Relaxed structures from a DFT study of these cases:
- a single Mo adatom on hydroxylated α-Al2O3(0001), with 15.3 bridging OH per nm²
- a 2-atom Mo cluster on hydroxylated α-Al2O3(0001), with 15.3 bridging OH per nm²
- a 3-atom Mo cluster on hydroxylated α-Al2O3(0001), with 15.3 bridging OH per nm²
- a 4-atom Mo cluster on hydroxylated α-Al2O3(0001), with 15.3 bridging OH per nm²
- a 5-atom Mo cluster on hydroxylated α-Al2O3(0001), with 15.3 bridging OH per nm²
- a 6-atom Mo cluster on hydroxylated α-Al2O3(0001), with 15.3 bridging OH per nm²

They can include metastable forms and reference structures, such as a clean host or a free molecule. Learned potentials proposed many of the starting structures, and made any amorphous part.

A slab (Al49H21Mo2O84), relaxed in r2SCAN+rVV10 with the first 35 atoms held:
156
Lattice="12.5758 0 0 -6.2879 10.891 0 0 0 26" pbc="T T F"
Al 0.001 0 2
Al 8.085 1.556 2
Al 3.594 3.112 2
Al -0.897 4.668 2
Al 7.187 6.224 2
Al 2.696 7.78 2
Al -1.796 9.336 2
O 11.002 0.59 2.137
O 1.299 1.069 2.137
O 3.871 1.453 2.137
O 6.511 2.146 2.137
O 9.383 2.625 2.137
O -0.621 3.009 2.137
O 2.019 3.702 2.137
O 4.892 4.181 2.137
O 7.464 4.565 2.137
O -2.472 5.258 2.137
O 0.401 5.737 2.137
O 2.972 6.121 2.137
O 5.612 6.814 2.137
O -4.091 7.293 2.137
O -1.519 7.677 2.137
O 1.121 8.369 2.137
O 3.994 8.848 2.137
O 6.565 9.233 2.137
O -3.37 9.925 2.137
O -0.498 10.404 2.137
O 2.074 10.788 2.137
Al 5.39 1.038 3.002
Al 0.899 2.594 3.002
Al 8.984 4.149 3.002
Al 4.492 5.705 3.002
Al 0.001 7.261 3.002
Al -4.49 8.817 3.002
Al 3.594 10.373 3.002
Al 2.697 0.519 3.281
Al 10.778 2.075 3.28
Al 6.288 3.631 3.282
Al 1.798 5.188 3.283
Al -2.694 6.743 3.281
Al 5.39 8.297 3.282
Al 0.899 9.854 3.282
O 4.276 0.065 4.281
O 6.789 0.559 4.277
O 9.598 0.934 4.28
O -0.215 1.622 4.279
O 2.297 2.116 4.279
O 5.105 2.488 4.279
O 7.868 3.177 4.28
O 10.383 3.67 4.279
O 0.613 4.043 4.282
O 3.376 4.732 4.282
O 5.89 5.227 4.278
O 8.698 5.6 4.278
O -1.113 6.288 4.279
O 1.4 6.782 4.279
O 4.207 7.156 4.278
O 6.971 7.845 4.279
O -3.092 8.339 4.277
O -0.283 8.712 4.279
O 2.479 9.401 4.281
O 4.991 9.897 4.277
O -4.774 10.269 4.277
Al -0.899 4.669 5.15
Al -6.286 10.889 5.139
Al 8.083 1.554 5.151
Al 3.596 3.11 5.155
Al 7.186 6.223 5.152
Al 2.697 7.779 5.154
Al -1.794 9.333 5.152
Al 5.386 1.036 5.614
Al 0.899 2.594 5.605
Al 8.977 4.155 5.61
Al 4.489 5.705 5.614
Al -0.001 7.262 5.614
Al -4.491 8.815 5.611
Al 3.591 10.373 5.614
O 8.363 0.123 6.466
O 11.191 0.49 6.47
O 1.113 0.965 6.468
O 3.867 1.676 6.468
O 6.693 2.032 6.468
O 9.19 2.521 6.462
O -0.622 3.224 6.473
O 2.2 3.584 6.474
O 4.703 4.074 6.467
O 7.461 4.789 6.464
O -2.286 5.147 6.463
O 0.216 5.628 6.467
O 2.972 6.345 6.465
O 5.795 6.702 6.466
O 8.298 7.187 6.464
O -1.52 7.898 6.464
O 1.306 8.256 6.469
O 3.807 8.744 6.467
O 6.558 9.454 6.451
O -3.184 9.812 6.464
O -0.681 10.298 6.466
Al 2.704 0.512 7.395
Al 10.757 2.08 7.371
Al 6.287 3.63 7.391
Al 1.804 5.186 7.388
Al -2.695 6.742 7.391
Al 5.388 8.294 7.399
Al 0.902 9.852 7.391
Al 8.059 1.575 7.726
Al 3.573 3.129 7.731
Al -0.916 4.695 7.72
Al 7.162 6.245 7.723
Al 2.672 7.799 7.728
Al -1.815 9.353 7.724
Al 6.281 10.883 7.693
H 0.372 2.209 8.478
O -4.762 10.427 8.544
O 6.942 0.443 8.612
O 9.617 1.115 8.568
O -0.355 1.566 8.626
O 2.446 1.995 8.624
O 5.114 2.654 8.568
O 7.66 3.099 8.624
O 10.518 3.562 8.575
H 8.405 3.724 8.64
O 0.62 4.201 8.57
O 3.168 4.652 8.627
O 6.034 5.113 8.602
O 8.703 5.769 8.57
O -1.323 6.206 8.629
O 1.545 6.662 8.607
O 4.212 7.332 8.575
O 6.757 7.765 8.62
O -2.945 8.223 8.604
O -0.274 8.877 8.568
O 2.272 9.321 8.626
O 5.134 9.801 8.586
O -2.214 10.876 8.623
H 4.828 0.598 8.65
H 3.922 5.266 8.657
H -0.574 6.826 8.659
H 7.5 8.389 8.662
H 3.032 9.927 8.651
H 6.399 4.845 9.448
H 1.923 6.39 9.446
H 7.316 0.164 9.451
H 9.749 1.314 9.498
H 2.83 1.687 9.451
H 5.284 2.885 9.48
H -1.832 3.386 9.493
H 0.782 4.461 9.478
H 8.857 6.037 9.476
H 4.393 7.584 9.481
H -2.581 7.96 9.452
H -0.107 9.119 9.478
H 5.441 9.613 9.482
H -4.649 10.594 9.487
Mo -0.095 1.569 10.9
Mo 6.262 10.799 12.035

A slab (Al49H21Mo2O84), relaxed in r2SCAN+rVV10 with the first 35 atoms held:
156
Lattice="12.5758 0 0 -6.2879 10.891 0 0 0 26" pbc="T T F"
Al 0.001 0 2
Al 8.085 1.556 2
Al 3.594 3.112 2
Al -0.897 4.668 2
Al 7.187 6.224 2
Al 2.696 7.78 2
Al -1.796 9.336 2
O 11.002 0.59 2.137
O 1.299 1.069 2.137
O 3.871 1.453 2.137
O 6.511 2.146 2.137
O 9.383 2.625 2.137
O -0.621 3.009 2.137
O 2.019 3.702 2.137
O 4.892 4.181 2.137
O 7.464 4.565 2.137
O -2.472 5.258 2.137
O 0.401 5.737 2.137
O 2.972 6.121 2.137
O 5.612 6.814 2.137
O -4.091 7.293 2.137
O -1.519 7.677 2.137
O 1.121 8.369 2.137
O 3.994 8.848 2.137
O 6.565 9.233 2.137
O -3.37 9.925 2.137
O -0.498 10.404 2.137
O 2.074 10.788 2.137
Al 5.39 1.038 3.002
Al 0.899 2.594 3.002
Al 8.984 4.149 3.002
Al 4.492 5.705 3.002
Al 0.001 7.261 3.002
Al -4.49 8.817 3.002
Al 3.594 10.373 3.002
Al 2.695 0.519 3.281
Al 10.78 2.075 3.283
Al 6.289 3.63 3.281
Al 1.797 5.186 3.281
Al -2.693 6.742 3.282
Al 5.391 8.3 3.281
Al 0.898 9.855 3.281
O 4.276 0.064 4.277
O 6.789 0.56 4.276
O 9.595 0.934 4.28
O -0.215 1.621 4.28
O 2.297 2.115 4.275
O 5.103 2.49 4.277
O 7.868 3.179 4.283
O 10.381 3.671 4.279
O 0.614 4.046 4.28
O 3.377 4.732 4.281
O 5.89 5.229 4.281
O 8.698 5.599 4.28
O -1.111 6.287 4.282
O 1.402 6.782 4.282
O 4.208 7.155 4.28
O 6.969 7.845 4.28
O -3.091 8.337 4.275
O -0.279 8.709 4.28
O 2.478 9.401 4.279
O 4.991 9.895 4.278
O -4.775 10.268 4.276
Al 3.591 3.109 5.148
Al 7.19 6.226 5.149
Al 2.698 7.783 5.143
Al -1.794 9.332 5.148
Al 0.002 -0.001 5.156
Al 8.084 1.555 5.157
Al -0.898 4.665 5.155
Al 5.387 1.036 5.608
Al 0.89 2.59 5.612
Al 8.979 4.149 5.617
Al 4.496 5.704 5.607
Al 0.002 7.261 5.617
Al -4.492 8.819 5.609
Al 3.593 10.381 5.612
O 8.357 0.114 6.463
O 11.188 0.486 6.465
O 1.117 0.963 6.466
O 3.863 1.668 6.457
O 6.693 2.037 6.458
O 9.191 2.52 6.472
O -0.623 3.236 6.467
O 2.199 3.582 6.467
O 4.697 4.075 6.472
O 7.452 4.794 6.472
O -2.288 5.147 6.469
O 0.221 5.635 6.474
O 2.977 6.328 6.468
O 5.791 6.711 6.474
O 8.304 7.186 6.459
O -1.518 7.894 6.463
O 1.317 8.248 6.486
O 3.809 8.742 6.462
O 6.567 9.465 6.456
O -3.182 9.806 6.461
O -0.685 10.293 6.453
Al 2.698 0.498 7.389
Al 10.777 2.077 7.403
Al 6.28 3.629 7.376
Al 1.797 5.173 7.383
Al -2.69 6.738 7.395
Al 5.405 8.334 7.397
Al 0.887 9.858 7.38
Al -0.012 0.037 7.733
Al 8.054 1.583 7.737
Al 3.555 3.089 7.717
Al -0.919 4.687 7.73
Al 7.177 6.263 7.713
Al 2.725 7.761 7.699
Al -1.81 9.342 7.719
O 6.925 0.442 8.576
H 4.84 0.575 8.635
O 9.597 1.105 8.562
O -0.421 1.555 8.628
O 2.437 1.973 8.607
O 5.113 2.673 8.551
O 7.632 3.122 8.62
O -2.055 3.563 8.602
O 0.628 4.229 8.575
O 3.16 4.608 8.638
H 4.008 5.07 8.647
O 5.978 5.176 8.618
O 8.694 5.764 8.571
O -1.323 6.207 8.628
O 4.244 7.455 8.643
O 6.783 7.784 8.603
O -2.937 8.218 8.606
H 7.53 8.404 8.644
O -0.264 8.888 8.579
O 2.334 9.328 8.611
O 5.125 9.817 8.579
H 3.081 9.963 8.573
O -4.763 10.422 8.56
O -2.211 10.865 8.614
H 0.325 2.176 8.66
H 8.391 3.73 8.656
O 1.616 6.671 8.664
H -0.589 6.84 8.685
H 4.679 6.637 8.902
H 2.078 6.292 9.42
H 5.366 9.475 9.443
H 7.15 0.212 9.497
H 9.753 1.227 9.499
H 2.8 1.704 9.453
H 5.328 2.77 9.478
H -1.724 3.286 9.46
H 0.771 4.485 9.486
H 6.34 4.88 9.459
H 8.865 6.016 9.478
H -2.571 7.963 9.456
H -0.181 9.2 9.498
H -4.591 10.631 9.478
Mo 2.008 8.83 10.811
Mo 1.027 10.098 12.04

A slab (Al49H21Mo2O84), relaxed in r2SCAN+rVV10 with the first 35 atoms held:
156
Lattice="12.5758 0 0 -6.2879 10.891 0 0 0 26" pbc="T T F"
Al 0.001 0 2
Al 8.085 1.556 2
Al 3.594 3.112 2
Al -0.897 4.668 2
Al 7.187 6.224 2
Al 2.696 7.78 2
Al -1.796 9.336 2
O 11.002 0.59 2.137
O 1.299 1.069 2.137
O 3.871 1.453 2.137
O 6.511 2.146 2.137
O 9.383 2.625 2.137
O -0.621 3.009 2.137
O 2.019 3.702 2.137
O 4.892 4.181 2.137
O 7.464 4.565 2.137
O -2.472 5.258 2.137
O 0.401 5.737 2.137
O 2.972 6.121 2.137
O 5.612 6.814 2.137
O -4.091 7.293 2.137
O -1.519 7.677 2.137
O 1.121 8.369 2.137
O 3.994 8.848 2.137
O 6.565 9.233 2.137
O -3.37 9.925 2.137
O -0.498 10.404 2.137
O 2.074 10.788 2.137
Al 5.39 1.038 3.002
Al 0.899 2.594 3.002
Al 8.984 4.149 3.002
Al 4.492 5.705 3.002
Al 0.001 7.261 3.002
Al -4.49 8.817 3.002
Al 3.594 10.373 3.002
Al 2.697 0.519 3.281
Al 10.779 2.076 3.281
Al 6.288 3.631 3.281
Al 1.797 5.187 3.283
Al -2.693 6.742 3.282
Al 5.39 8.297 3.282
Al 0.899 9.854 3.282
O 4.276 0.064 4.28
O 6.79 0.559 4.276
O 9.6 0.932 4.282
O -0.218 1.62 4.282
O 2.296 2.115 4.279
O 5.104 2.489 4.276
O 7.868 3.178 4.276
O 10.382 3.671 4.276
O 0.613 4.043 4.28
O 3.377 4.733 4.28
O 5.889 5.228 4.277
O 8.698 5.601 4.277
O -1.113 6.288 4.279
O 1.4 6.782 4.279
O 4.207 7.158 4.28
O 6.97 7.846 4.282
O -3.092 8.339 4.277
O -0.282 8.711 4.278
O 2.481 9.401 4.282
O 4.992 9.897 4.282
O -4.774 10.268 4.279
Al 0.004 0 5.14
Al 8.083 1.556 5.147
Al 3.595 3.111 5.153
Al -0.899 4.667 5.154
Al 7.186 6.222 5.152
Al 2.695 7.778 5.155
Al -1.792 9.332 5.153
Al 5.387 1.036 5.611
Al 0.898 2.598 5.611
Al 8.978 4.155 5.61
Al 4.487 5.705 5.613
Al 0 7.258 5.616
Al -4.487 8.814 5.61
Al 3.589 10.376 5.616
O 8.36 0.119 6.466
O 11.184 0.48 6.494
O 1.112 0.962 6.468
O 3.869 1.677 6.461
O 6.692 2.033 6.46
O 9.189 2.518 6.452
O -0.626 3.221 6.466
O 2.204 3.59 6.467
O 4.705 4.076 6.465
O 7.458 4.789 6.46
O -2.285 5.147 6.458
O 0.216 5.626 6.469
O 2.973 6.347 6.468
O 5.794 6.701 6.468
O 8.297 7.186 6.466
O -1.52 7.898 6.463
O 1.307 8.257 6.47
O 3.811 8.751 6.473
O 6.561 9.455 6.461
O -3.183 9.814 6.463
O -0.683 10.298 6.466
Al 2.712 0.521 7.388
Al 10.754 2.088 7.38
Al 6.288 3.628 7.388
Al 1.8 5.184 7.399
Al -2.692 6.738 7.389
Al 5.388 8.291 7.378
Al 0.898 9.85 7.396
Al 0.006 0.002 7.696
Al 8.053 1.57 7.713
Al 3.574 3.134 7.726
Al -0.918 4.687 7.73
Al 7.164 6.239 7.725
Al 2.672 7.8 7.731
Al -1.817 9.352 7.725
O 6.934 0.444 8.607
O 9.597 1.124 8.595
O -0.378 1.548 8.636
O 2.439 2.002 8.598
H 0.354 2.201 8.62
O 5.114 2.654 8.564
O 7.661 3.095 8.613
O 10.519 3.556 8.573
H 8.413 3.711 8.636
O 0.623 4.197 8.563
O 3.172 4.652 8.628
O 6.035 5.113 8.606
O 8.706 5.767 8.562
O -1.326 6.207 8.625
O 1.544 6.666 8.606
O 4.221 7.348 8.574
O 6.768 7.774 8.617
O -2.95 8.224 8.604
H 7.543 8.362 8.627
O -0.279 8.875 8.568
O 2.265 9.319 8.631
O -4.75 10.432 8.554
O -2.217 10.876 8.623
H 4.826 0.598 8.656
H 3.927 5.264 8.66
H -0.573 6.822 8.658
O 5.189 9.803 8.675
H 3.003 9.945 8.693
H 6.402 4.838 9.45
H -2.586 7.945 9.447
H 5.677 9.383 9.395
H 7.307 0.187 9.455
H 9.614 1.509 9.49
H 2.778 1.741 9.458
H 5.29 2.877 9.477
H -1.842 3.341 9.497
H 0.77 4.37 9.493
H 8.894 5.958 9.48
H 1.891 6.391 9.457
H 4.366 7.603 9.485
H -0.104 9.112 9.478
H -4.536 10.593 9.473
Mo 11.659 0.98 10.784
Mo 10.743 2.267 12.043

A slab (Al49H21Mo2O84), relaxed in r2SCAN+rVV10 with the first 35 atoms held:
156
Lattice="12.5758 0 0 -6.2879 10.891 0 0 0 26" pbc="T T F"
Al 0.001 0 2
Al 8.085 1.556 2
Al 3.594 3.112 2
Al -0.897 4.668 2
Al 7.187 6.224 2
Al 2.696 7.78 2
Al -1.796 9.336 2
O 11.002 0.59 2.137
O 1.299 1.069 2.137
O 3.871 1.453 2.137
O 6.511 2.146 2.137
O 9.383 2.625 2.137
O -0.621 3.009 2.137
O 2.019 3.702 2.137
O 4.892 4.181 2.137
O 7.464 4.565 2.137
O -2.472 5.258 2.137
O 0.401 5.737 2.137
O 2.972 6.121 2.137
O 5.612 6.814 2.137
O -4.091 7.293 2.137
O -1.519 7.677 2.137
O 1.121 8.369 2.137
O 3.994 8.848 2.137
O 6.565 9.233 2.137
O -3.37 9.925 2.137
O -0.498 10.404 2.137
O 2.074 10.788 2.137
Al 5.39 1.038 3.002
Al 0.899 2.594 3.002
Al 8.984 4.149 3.002
Al 4.492 5.705 3.002
Al 0.001 7.261 3.002
Al -4.49 8.817 3.002
Al 3.594 10.373 3.002
Al 2.695 0.518 3.282
Al 10.782 2.075 3.281
Al 6.288 3.632 3.281
Al 1.797 5.187 3.281
Al -2.694 6.743 3.283
Al 5.391 8.298 3.282
Al 0.898 9.853 3.282
O 4.277 0.065 4.282
O 6.789 0.562 4.282
O 9.598 0.933 4.278
O -0.215 1.62 4.279
O 2.299 2.115 4.276
O 5.108 2.488 4.282
O 7.867 3.175 4.282
O 10.38 3.67 4.279
O 0.614 4.044 4.277
O 3.376 4.734 4.276
O 5.891 5.227 4.276
O 8.698 5.598 4.28
O -1.115 6.289 4.28
O 1.398 6.784 4.277
O 4.206 7.157 4.277
O 6.972 7.844 4.28
O -3.092 8.338 4.279
O -0.284 8.714 4.28
O 2.479 9.402 4.281
O 4.992 9.895 4.278
O -4.774 10.267 4.278
Al 8.088 1.556 5.14
Al 3.592 3.113 5.146
Al -0.896 4.666 5.153
Al 7.186 6.223 5.154
Al 2.695 7.777 5.152
Al -1.796 9.333 5.155
Al -6.283 10.888 5.153
Al 5.385 1.041 5.616
Al 0.896 2.591 5.611
Al 8.982 4.154 5.611
Al 4.487 5.711 5.61
Al -0.005 7.26 5.613
Al -4.492 8.814 5.616
Al 3.597 10.37 5.61
O 8.356 0.12 6.461
O 11.188 0.478 6.463
O 1.114 0.962 6.466
O 3.868 1.675 6.467
O 6.692 2.035 6.496
O 9.197 2.518 6.467
O -0.621 3.233 6.462
O 2.2 3.589 6.46
O 4.698 4.074 6.453
O 7.459 4.777 6.466
O -2.287 5.147 6.466
O 0.214 5.631 6.465
O 2.966 6.344 6.459
O 5.799 6.704 6.458
O 8.3 7.182 6.469
O -1.519 7.903 6.468
O 1.303 8.257 6.467
O 3.805 8.742 6.466
O 6.563 9.454 6.463
O -3.184 9.813 6.469
O -0.68 10.307 6.473
Al 2.694 0.515 7.397
Al 10.797 2.076 7.388
Al 6.264 3.645 7.38
Al 1.797 5.184 7.389
Al -2.692 6.74 7.4
Al 5.392 8.294 7.39
Al 0.896 9.847 7.377
Al 12.556 0.017 7.725
Al 8.091 1.558 7.695
Al 3.562 3.126 7.712
Al -0.918 4.69 7.726
Al 7.166 6.243 7.73
Al 2.672 7.795 7.725
Al -1.819 9.355 7.73
O 9.623 1.097 8.554
O -0.42 1.541 8.623
O 2.443 2 8.607
O 5.105 2.682 8.599
O 7.706 3.103 8.635
O -2.053 3.558 8.598
H 8.438 3.756 8.623
O 0.622 4.209 8.563
O 3.17 4.651 8.613
O 6.029 5.112 8.574
H 3.921 5.268 8.635
O 8.706 5.753 8.562
O -1.319 6.209 8.627
O 1.544 6.668 8.606
O 4.214 7.323 8.562
O 6.759 7.764 8.625
O -2.947 8.221 8.606
O -0.271 8.904 8.575
O 2.276 9.329 8.617
O 5.134 9.781 8.604
H 3.052 9.917 8.627
O -4.77 10.431 8.568
O -2.227 10.873 8.632
O 6.986 0.468 8.675
H 4.799 0.609 8.696
H 0.334 2.154 8.657
H -0.564 6.82 8.66
H 7.511 8.379 8.658
H 7.475 0.046 9.393
H 5.496 9.502 9.448
H 9.834 1.261 9.473
H 2.815 1.744 9.456
H 5.111 3.081 9.488
H -1.717 3.299 9.459
H 0.798 4.431 9.476
H 6.245 4.897 9.498
H 8.853 5.925 9.493
H 1.909 6.394 9.451
H 4.404 7.512 9.48
H -2.601 7.947 9.458
H -0.126 9.16 9.486
H -4.595 10.667 9.479
Mo 7.138 2.523 10.773
Mo 6.26 3.82 12.049

A slab (Al49H21Mo2O84), relaxed in r2SCAN+rVV10 with the first 35 atoms held:
156
Lattice="12.5758 0 0 -6.2879 10.891 0 0 0 26" pbc="T T F"
Al 0.001 0 2
Al 8.085 1.556 2
Al 3.594 3.112 2
Al -0.897 4.668 2
Al 7.187 6.224 2
Al 2.696 7.78 2
Al -1.796 9.336 2
O 11.002 0.59 2.137
O 1.299 1.069 2.137
O 3.871 1.453 2.137
O 6.511 2.146 2.137
O 9.383 2.625 2.137
O -0.621 3.009 2.137
O 2.019 3.702 2.137
O 4.892 4.181 2.137
O 7.464 4.565 2.137
O -2.472 5.258 2.137
O 0.401 5.737 2.137
O 2.972 6.121 2.137
O 5.612 6.814 2.137
O -4.091 7.293 2.137
O -1.519 7.677 2.137
O 1.121 8.369 2.137
O 3.994 8.848 2.137
O 6.565 9.233 2.137
O -3.37 9.925 2.137
O -0.498 10.404 2.137
O 2.074 10.788 2.137
Al 5.39 1.038 3.002
Al 0.899 2.594 3.002
Al 8.984 4.149 3.002
Al 4.492 5.705 3.002
Al 0.001 7.261 3.002
Al -4.49 8.817 3.002
Al 3.594 10.373 3.002
Al 2.695 0.519 3.282
Al 10.781 2.076 3.282
Al 6.289 3.631 3.281
Al 1.797 5.186 3.282
Al -2.694 6.742 3.282
Al 5.392 8.298 3.281
Al 0.897 9.854 3.28
O 4.275 0.065 4.28
O 6.79 0.558 4.279
O 9.596 0.932 4.282
O -0.217 1.62 4.282
O 2.297 2.115 4.277
O 5.105 2.489 4.278
O 7.87 3.177 4.28
O 10.382 3.67 4.279
O 0.614 4.044 4.278
O 3.378 4.733 4.279
O 5.891 5.227 4.277
O 8.699 5.6 4.279
O -1.114 6.289 4.281
O 1.398 6.784 4.277
O 4.209 7.158 4.278
O 6.971 7.845 4.281
O -3.092 8.338 4.278
O -0.283 8.713 4.28
O 2.48 9.401 4.279
O 4.992 9.895 4.28
O -4.775 10.267 4.279
Al 2.696 7.778 5.138
Al 8.083 1.557 5.151
Al 3.592 3.111 5.152
Al -0.896 4.667 5.154
Al 7.189 6.222 5.152
Al -1.798 9.333 5.152
Al -6.284 10.889 5.155
Al 5.384 1.043 5.61
Al 0.896 2.594 5.613
Al 8.982 4.15 5.613
Al 4.492 5.704 5.611
Al -0.002 7.262 5.614
Al -4.494 8.816 5.614
Al 3.594 10.374 5.605
O 8.36 0.113 6.473
O 11.183 0.473 6.474
O 1.11 0.962 6.467
O 3.868 1.678 6.464
O 6.697 2.037 6.462
O 9.198 2.516 6.468
O -0.621 3.233 6.466
O 2.201 3.589 6.467
O 4.705 4.076 6.465
O 7.463 4.787 6.465
O -2.288 5.144 6.468
O 0.214 5.632 6.465
O 2.966 6.343 6.453
O 5.799 6.7 6.466
O 8.301 7.186 6.467
O -1.52 7.902 6.465
O 1.313 8.27 6.465
O 3.81 8.745 6.472
O 6.563 9.455 6.468
O -3.188 9.811 6.469
O -0.692 10.299 6.46
Al 2.695 0.517 7.389
Al 10.786 2.074 7.388
Al 6.287 3.63 7.39
Al 1.794 5.181 7.399
Al -2.691 6.741 7.391
Al 5.401 8.292 7.394
Al 0.874 9.86 7.369
Al 12.556 0.019 7.73
Al 8.066 1.583 7.723
Al 3.569 3.134 7.723
Al -0.921 4.687 7.727
Al 7.169 6.24 7.724
Al 2.688 7.774 7.693
Al -1.82 9.354 7.73
O 4.22 7.318 8.549
H 3.067 9.996 8.475
O 6.92 0.451 8.567
H 4.811 0.612 8.637
O 9.605 1.087 8.567
O -0.425 1.541 8.626
O 2.439 2.001 8.601
O 5.109 2.659 8.572
O 7.66 3.095 8.629
O -2.05 3.55 8.606
O 0.618 4.221 8.576
O 3.163 4.653 8.62
O 6.039 5.112 8.607
O 8.709 5.766 8.568
O -1.321 6.21 8.625
O 1.536 6.691 8.577
H -0.561 6.815 8.644
O 6.769 7.763 8.625
O -2.938 8.222 8.614
O -0.259 8.894 8.559
O 2.341 9.351 8.621
O 5.145 9.774 8.626
O -4.767 10.433 8.568
O -2.222 10.88 8.623
H 0.328 2.155 8.658
H 8.41 3.713 8.658
H 3.908 5.275 8.657
H 7.524 8.375 8.652
H 2.806 1.733 9.447
H -1.675 3.28 9.447
H 6.413 4.842 9.449
H 5.549 9.467 9.443
H 7.08 0.274 9.497
H 9.773 1.331 9.479
H 5.26 2.931 9.477
H 0.795 4.476 9.482
H 8.878 6.007 9.478
H 1.812 6.515 9.486
H 4.364 7.445 9.49
H -2.563 7.944 9.453
H -0.084 9.016 9.497
H -4.595 10.67 9.479
Mo 2.525 9.361 10.885
Mo 1.923 7.82 12.032

A slab (Al49H21Mo2O84), relaxed in r2SCAN+rVV10 with the first 35 atoms held:
156
Lattice="12.5758 0 0 -6.2879 10.891 0 0 0 26" pbc="T T F"
Al 0.001 0 2
Al 8.085 1.556 2
Al 3.594 3.112 2
Al -0.897 4.668 2
Al 7.187 6.224 2
Al 2.696 7.78 2
Al -1.796 9.336 2
O 11.002 0.59 2.137
O 1.299 1.069 2.137
O 3.871 1.453 2.137
O 6.511 2.146 2.137
O 9.383 2.625 2.137
O -0.621 3.009 2.137
O 2.019 3.702 2.137
O 4.892 4.181 2.137
O 7.464 4.565 2.137
O -2.472 5.258 2.137
O 0.401 5.737 2.137
O 2.972 6.121 2.137
O 5.612 6.814 2.137
O -4.091 7.293 2.137
O -1.519 7.677 2.137
O 1.121 8.369 2.137
O 3.994 8.848 2.137
O 6.565 9.233 2.137
O -3.37 9.925 2.137
O -0.498 10.404 2.137
O 2.074 10.788 2.137
Al 5.39 1.038 3.002
Al 0.899 2.594 3.002
Al 8.984 4.149 3.002
Al 4.492 5.705 3.002
Al 0.001 7.261 3.002
Al -4.49 8.817 3.002
Al 3.594 10.373 3.002
Al 2.697 0.52 3.28
Al 10.779 2.077 3.279
Al 6.288 3.631 3.28
Al 1.797 5.187 3.282
Al -2.693 6.743 3.281
Al 5.39 8.297 3.28
Al 0.898 9.853 3.282
O 4.276 0.066 4.279
O 6.791 0.559 4.275
O 9.6 0.933 4.283
O -0.221 1.621 4.281
O 2.295 2.115 4.277
O 5.105 2.489 4.278
O 7.868 3.178 4.278
O 10.383 3.671 4.278
O 0.613 4.043 4.28
O 3.377 4.734 4.281
O 5.89 5.227 4.276
O 8.699 5.6 4.279
O -1.114 6.289 4.281
O 1.4 6.782 4.279
O 4.207 7.159 4.281
O 6.97 7.845 4.281
O -3.092 8.338 4.277
O -0.282 8.711 4.278
O 2.481 9.401 4.284
O 4.992 9.898 4.281
O -4.775 10.266 4.276
Al 0.005 0.001 5.134
Al 8.082 1.557 5.144
Al 3.594 3.11 5.156
Al -0.897 4.668 5.154
Al 7.187 6.221 5.15
Al 2.694 7.777 5.155
Al -1.793 9.333 5.154
Al 5.384 1.037 5.613
Al 0.9 2.598 5.613
Al 8.98 4.156 5.612
Al 4.486 5.701 5.612
Al -0.001 7.261 5.617
Al -4.485 8.813 5.611
Al 3.587 10.377 5.614
O 8.362 0.123 6.47
O 11.177 0.474 6.502
O 1.11 0.958 6.455
O 3.866 1.678 6.463
O 6.693 2.036 6.459
O 9.195 2.523 6.463
O -0.624 3.225 6.468
O 2.205 3.594 6.464
O 4.705 4.074 6.465
O 7.458 4.788 6.463
O -2.285 5.144 6.468
O 0.216 5.629 6.47
O 2.976 6.35 6.47
O 5.794 6.698 6.464
O 8.298 7.184 6.465
O -1.522 7.899 6.463
O 1.309 8.259 6.469
O 3.812 8.755 6.477
O 6.553 9.451 6.456
O -3.184 9.814 6.46
O -0.681 10.298 6.463
Al 2.711 0.517 7.404
Al 10.768 2.088 7.38
Al 6.282 3.63 7.393
Al 1.804 5.187 7.401
Al -2.691 6.741 7.397
Al 5.387 8.283 7.366
Al 0.894 9.851 7.397
Al 8.048 1.573 7.706
Al 3.568 3.128 7.733
Al -0.912 4.694 7.73
Al 7.166 6.239 7.724
Al 2.673 7.803 7.733
Al -1.819 9.356 7.726
Al -6.27 10.889 7.682
O -4.746 10.433 8.541
O 6.933 0.448 8.604
O 9.589 1.143 8.621
O -0.392 1.535 8.628
O 2.42 2.006 8.588
O 5.113 2.657 8.563
O 7.663 3.097 8.617
O -2.033 3.553 8.61
H 8.4 3.731 8.636
O 0.626 4.209 8.567
O 3.173 4.654 8.627
O 6.03 5.118 8.602
O 8.704 5.765 8.569
O -1.324 6.211 8.627
O 1.551 6.669 8.609
O 4.226 7.365 8.577
O 6.772 7.78 8.605
O -2.957 8.226 8.594
H 7.548 8.369 8.623
O -0.28 8.877 8.568
O 2.26 9.321 8.633
O -2.21 10.88 8.616
H 4.827 0.605 8.654
H 0.373 2.146 8.658
H 3.933 5.258 8.662
H -0.578 6.833 8.663
O 5.22 9.813 8.728
H 2.996 9.947 8.708
H 5.765 9.319 9.365
H 7.291 0.19 9.456
H 9.55 1.63 9.455
H 2.655 1.749 9.484
H 5.282 2.85 9.485
H -1.699 3.335 9.486
H 0.803 4.386 9.491
H 6.372 4.855 9.459
H 8.881 5.984 9.483
H 1.894 6.402 9.464
H 4.372 7.627 9.487
H -2.637 7.988 9.467
H -0.112 9.109 9.481
H -4.665 10.628 9.486
Mo 11.618 0.562 10.659
Mo 0.426 0.261 12.103
